Relaxed structures from a DFT study of these cases:
- W in place of one Si atom in the top plane of the Si-terminated NbSi2(10-12) surface
- W in place of one Si atom 0.4 Å below the Si-terminated NbSi2(10-12) surface
- W in place of one Si atom 1.9 Å below the Si-terminated NbSi2(10-12) surface
- W in place of one Si atom 4.1 Å below the Si-terminated NbSi2(10-12) surface

They can include metastable forms, forms that only their symmetry keeps from distorting, and reference structures, such as a clean host or a free molecule. Many lattices were held, and may come from another functional. Learned potentials proposed many of the starting structures, and made any amorphous part.

A slab (24 Nb, 51 Si and 1 W atoms), relaxed in rev-vdW-DF2 with the first 24 atoms held:
76
Lattice="9.6135 0 0 0 10.6258 0 0 0 23.9" pbc="T T F"
Si 1.15 6.619 5.537
Si 5.957 6.619 5.537
Si 3.553 10.208 5.5
Si 8.36 10.208 5.5
Si 2.403 2.51 5.987
Si 7.21 2.51 5.987
Si 3.657 5.579 6.362
Si 8.464 5.579 6.362
Nb 1.202 9.098 6.381
Nb 6.008 9.098 6.381
Nb 0 1.47 6.812
Nb 4.807 1.47 6.812
Nb 1.202 4.468 7.243
Nb 6.008 4.468 7.243
Si 3.657 7.987 7.262
Si 8.464 7.987 7.262
Si 2.403 0.43 7.637
Si 7.21 0.43 7.637
Si 3.553 3.358 8.124
Si 8.36 3.358 8.124
Si 1.15 6.947 8.087
Si 5.957 6.947 8.087
Si 0 9.874 8.573
Si 4.807 9.874 8.573
Si 1.256 2.302 8.927
Si 6.064 2.298 8.922
Nb 3.592 5.833 8.977
Nb 8.399 5.833 8.978
Nb 2.392 8.825 9.421
Nb 7.2 8.822 9.415
Nb 8.408 1.196 9.826
Si 1.241 4.717 9.823
Si 6.052 4.709 9.824
Nb 3.601 1.198 9.853
Si 4.795 7.805 10.216
Si 9.6 7.801 10.217
Si 1.132 0.086 10.737
Si 5.944 0.081 10.734
Si 3.554 3.696 10.678
Si 8.373 3.689 10.685
Si 2.376 6.628 11.15
Si 7.186 6.627 11.151
Nb 6.041 2.567 11.535
Nb 1.207 2.578 11.551
Si 3.648 9.687 11.587
Si 8.451 9.68 11.571
Nb 4.799 5.623 11.962
Nb 9.611 5.613 11.97
Si 8.478 1.446 12.414
Nb 1.167 8.558 12.424
Nb 5.977 8.567 12.426
Si 3.647 1.473 12.456
Si 2.369 4.559 12.775
Si 7.196 4.607 12.758
Si 8.314 7.444 13.287
Si 3.546 7.484 13.27
Si 1.188 0.388 13.37
Si 5.987 0.378 13.414
Si 4.783 3.439 13.579
Si 0.007 3.342 13.781
Nb 8.388 9.913 14.155
Nb 3.593 9.953 14.183
Si 1.147 6.466 14.333
Nb 7.178 2.422 14.44
Si 5.965 6.33 14.399
Nb 2.399 2.383 14.514
Nb 3.576 5.269 14.927
Nb 8.347 5.251 14.952
Si 6.015 8.841 15.037
Si 1.203 8.932 15.062
Si 0.035 1.349 15.305
Si 4.791 1.366 15.5
Si 1.123 4.383 15.724
Si 3.738 7.724 15.682
Si 8.692 7.701 15.688
W 5.586 3.709 15.875

A slab (24 Nb, 51 Si and 1 W atoms), relaxed in rev-vdW-DF2 with the first 24 atoms held:
76
Lattice="9.6135 0 0 0 10.6258 0 0 0 23.9" pbc="T T F"
Si 1.15 6.619 5.537
Si 5.957 6.619 5.537
Si 3.553 10.208 5.5
Si 8.36 10.208 5.5
Si 2.403 2.51 5.987
Si 7.21 2.51 5.987
Si 3.657 5.579 6.362
Si 8.464 5.579 6.362
Nb 1.202 9.098 6.381
Nb 6.008 9.098 6.381
Nb 0 1.47 6.812
Nb 4.807 1.47 6.812
Nb 1.202 4.468 7.243
Nb 6.008 4.468 7.243
Si 3.657 7.987 7.262
Si 8.464 7.987 7.262
Si 2.403 0.43 7.637
Si 7.21 0.43 7.637
Si 3.553 3.358 8.124
Si 8.36 3.358 8.124
Si 1.15 6.947 8.087
Si 5.957 6.947 8.087
Si 0 9.874 8.573
Si 4.807 9.874 8.573
Si 1.255 2.308 8.916
Si 6.061 2.309 8.927
Nb 3.593 5.84 8.983
Nb 8.404 5.842 8.982
Nb 2.395 8.818 9.412
Nb 7.202 8.819 9.418
Nb 3.6 1.195 9.827
Nb 8.412 1.197 9.823
Si 1.25 4.725 9.824
Si 6.047 4.729 9.826
Si 4.795 7.805 10.23
Si 0.013 7.807 10.271
Si 1.138 0.061 10.718
Si 5.936 0.085 10.72
Si 3.572 3.692 10.679
Si 8.354 3.694 10.673
Si 2.368 6.649 11.183
Si 7.184 6.629 11.151
Nb 1.211 2.573 11.517
Nb 6.004 2.588 11.542
Si 3.638 9.678 11.574
Si 8.445 9.677 11.575
Nb 4.805 5.609 11.988
Nb 9.608 5.589 11.973
Si 3.693 1.448 12.403
Si 8.452 1.467 12.389
Nb 5.986 8.568 12.428
Nb 1.143 8.586 12.578
Si 2.424 4.535 12.773
Si 7.198 4.558 12.796
Si 5.969 0.403 13.323
Si 1.067 0.498 13.27
Si 3.501 7.468 13.334
Si 8.283 7.456 13.313
Si 9.593 3.351 13.647
Si 4.838 3.314 13.807
Nb 8.379 10.036 14.143
Si 1.267 6.299 14.231
Nb 3.579 9.971 14.155
Si 6.02 6.475 14.31
Nb 2.427 2.293 14.465
Nb 7.267 2.336 14.496
Nb 3.625 5.25 14.944
Nb 8.448 5.239 14.948
Si 6.051 9.057 15.088
Si 4.92 1.309 15.333
Si 9.444 7.88 15.39
Si 1.192 9.937 15.419
W 0.091 1.734 15.558
Si 6.019 4.398 15.709
Si 4.077 7.713 15.686
Si 1.199 4.242 15.787

A slab (24 Nb, 51 Si and 1 W atoms), relaxed in rev-vdW-DF2 with the first 24 atoms held:
76
Lattice="9.6135 0 0 0 10.6258 0 0 0 23.9" pbc="T T F"
Si 1.15 6.619 5.537
Si 5.957 6.619 5.537
Si 3.553 10.208 5.5
Si 8.36 10.208 5.5
Si 2.403 2.51 5.987
Si 7.21 2.51 5.987
Si 3.657 5.579 6.362
Si 8.464 5.579 6.362
Nb 1.202 9.098 6.381
Nb 6.008 9.098 6.381
Nb 0 1.47 6.812
Nb 4.807 1.47 6.812
Nb 1.202 4.468 7.243
Nb 6.008 4.468 7.243
Si 3.657 7.987 7.262
Si 8.464 7.987 7.262
Si 2.403 0.43 7.637
Si 7.21 0.43 7.637
Si 3.553 3.358 8.124
Si 8.36 3.358 8.124
Si 1.15 6.947 8.087
Si 5.957 6.947 8.087
Si 0 9.874 8.573
Si 4.807 9.874 8.573
Si 1.255 2.307 8.936
Si 6.061 2.299 8.903
Nb 3.592 5.831 8.977
Nb 8.403 5.834 8.984
Nb 2.389 8.825 9.414
Nb 7.2 8.824 9.417
Nb 3.606 1.2 9.825
Nb 8.406 1.203 9.837
Si 1.241 4.722 9.83
Si 6.058 4.711 9.828
Si 4.796 7.803 10.222
Si 9.6 7.807 10.219
Si 1.133 0.104 10.72
Si 5.938 0.077 10.727
Si 3.568 3.676 10.719
Si 8.363 3.697 10.699
Si 2.376 6.626 11.156
Si 7.197 6.627 11.16
Nb 6.04 2.55 11.496
Nb 1.19 2.6 11.56
Si 3.654 9.702 11.564
Si 8.458 9.704 11.564
Nb 0.003 5.608 11.985
Nb 4.802 5.649 11.962
Si 3.677 1.501 12.421
Nb 1.178 8.575 12.406
Nb 5.986 8.577 12.428
Si 8.453 1.505 12.461
Si 2.417 4.562 12.839
Si 7.166 4.57 12.813
Si 1.184 0.4 13.336
Si 5.995 0.426 13.34
Si 3.504 7.469 13.309
Si 8.337 7.477 13.283
Si 9.609 3.375 13.791
W 4.815 3.512 13.753
Nb 3.572 9.949 14.137
Nb 8.388 9.943 14.146
Si 1.183 6.489 14.312
Si 5.993 6.476 14.305
Nb 2.428 2.364 14.501
Nb 7.194 2.419 14.578
Nb 8.41 5.333 14.964
Si 1.229 8.995 15.042
Nb 3.581 5.378 15.075
Si 6.047 9.071 15.053
Si 0.011 1.346 15.301
Si 4.837 1.359 15.292
Si 1.145 4.41 15.718
Si 4.031 7.834 15.694
Si 8.809 7.762 15.681
Si 6.019 4.513 15.836

A slab (24 Nb, 51 Si and 1 W atoms), relaxed in rev-vdW-DF2 with the first 24 atoms held:
76
Lattice="9.6135 0 0 0 10.6258 0 0 0 23.9" pbc="T T F"
Si 1.15 6.619 5.537
Si 5.957 6.619 5.537
Si 3.553 10.208 5.5
Si 8.36 10.208 5.5
Si 2.403 2.51 5.987
Si 7.21 2.51 5.987
Si 3.657 5.579 6.362
Si 8.464 5.579 6.362
Nb 1.202 9.098 6.381
Nb 6.008 9.098 6.381
Nb 0 1.47 6.812
Nb 4.807 1.47 6.812
Nb 1.202 4.468 7.243
Nb 6.008 4.468 7.243
Si 3.657 7.987 7.262
Si 8.464 7.987 7.262
Si 2.403 0.43 7.637
Si 7.21 0.43 7.637
Si 3.553 3.358 8.124
Si 8.36 3.358 8.124
Si 1.15 6.947 8.087
Si 5.957 6.947 8.087
Si 0 9.874 8.573
Si 4.807 9.874 8.573
Si 1.255 2.307 8.935
Si 6.055 2.304 8.936
Nb 3.592 5.835 8.976
Nb 8.395 5.832 8.969
Nb 2.385 8.841 9.418
Nb 7.187 8.816 9.358
Nb 3.6 1.199 9.841
Si 1.237 4.721 9.826
Si 6.043 4.726 9.826
Nb 8.395 1.214 9.861
Si 4.784 7.808 10.216
Si 9.577 7.833 10.215
Si 1.091 0.1 10.737
Si 5.966 0.092 10.737
Si 3.551 3.701 10.697
Si 8.354 3.707 10.706
Si 2.375 6.622 11.145
Si 7.199 6.65 11.14
Nb 1.201 2.6 11.559
Nb 6.005 2.608 11.559
Si 3.635 9.707 11.568
W 8.306 9.654 11.737
Nb 4.798 5.618 11.979
Nb 9.61 5.614 11.978
Nb 1.153 8.564 12.415
Nb 5.946 8.566 12.441
Si 3.67 1.488 12.451
Si 8.443 1.525 12.491
Si 2.392 4.571 12.8
Si 7.185 4.574 12.811
Si 3.495 7.469 13.301
Si 8.319 7.495 13.308
Si 1.172 0.402 13.393
Si 6.029 0.427 13.39
Si -0.001 3.382 13.793
Si 4.8 3.367 13.802
Nb 3.582 9.958 14.149
Si 1.185 6.5 14.313
Si 5.975 6.511 14.333
Nb 8.393 9.994 14.336
Nb 2.405 2.385 14.511
Nb 7.196 2.419 14.558
Nb 8.409 5.348 14.937
Nb 3.59 5.33 14.951
Si 1.246 8.979 15.074
Si 5.992 8.991 15.091
Si 0.058 1.425 15.336
Si 4.852 1.376 15.328
Si 1.175 4.423 15.693
Si 5.964 4.441 15.706
Si 3.93 7.767 15.697
Si 8.759 7.763 15.711
